Relaxed surfaces of Th2Se3Te3 (Pm)

Miller indices refer to the conventional cell with roughly a = 5.9 Å, b = 4.3 Å, c = 10.4 Å, beta = 98.0°. A slab's termination, or an adsorbate's site, needn't be the most stable one. Unless it was free, the lattice is the bulk crystal's, which may come from another functional.

A (001) slab (3 Se, 3 Te and 2 Th atoms), relaxed in r2SCAN with the first 4 atoms held:
8
Lattice="4.3407 0 0 0 5.8792 0 0 0 22.8062" pbc="T T F"
Th 0 5.133 9.93
Se 0 2.161 10.899
Se 2.17 5.149 11.972
Th 2.17 2.206 12.94
Te 2.17 0.428 7.797
Te 2.17 3.599 8.21
Se 0 3.523 14.502
Te 0 1.003 15.003
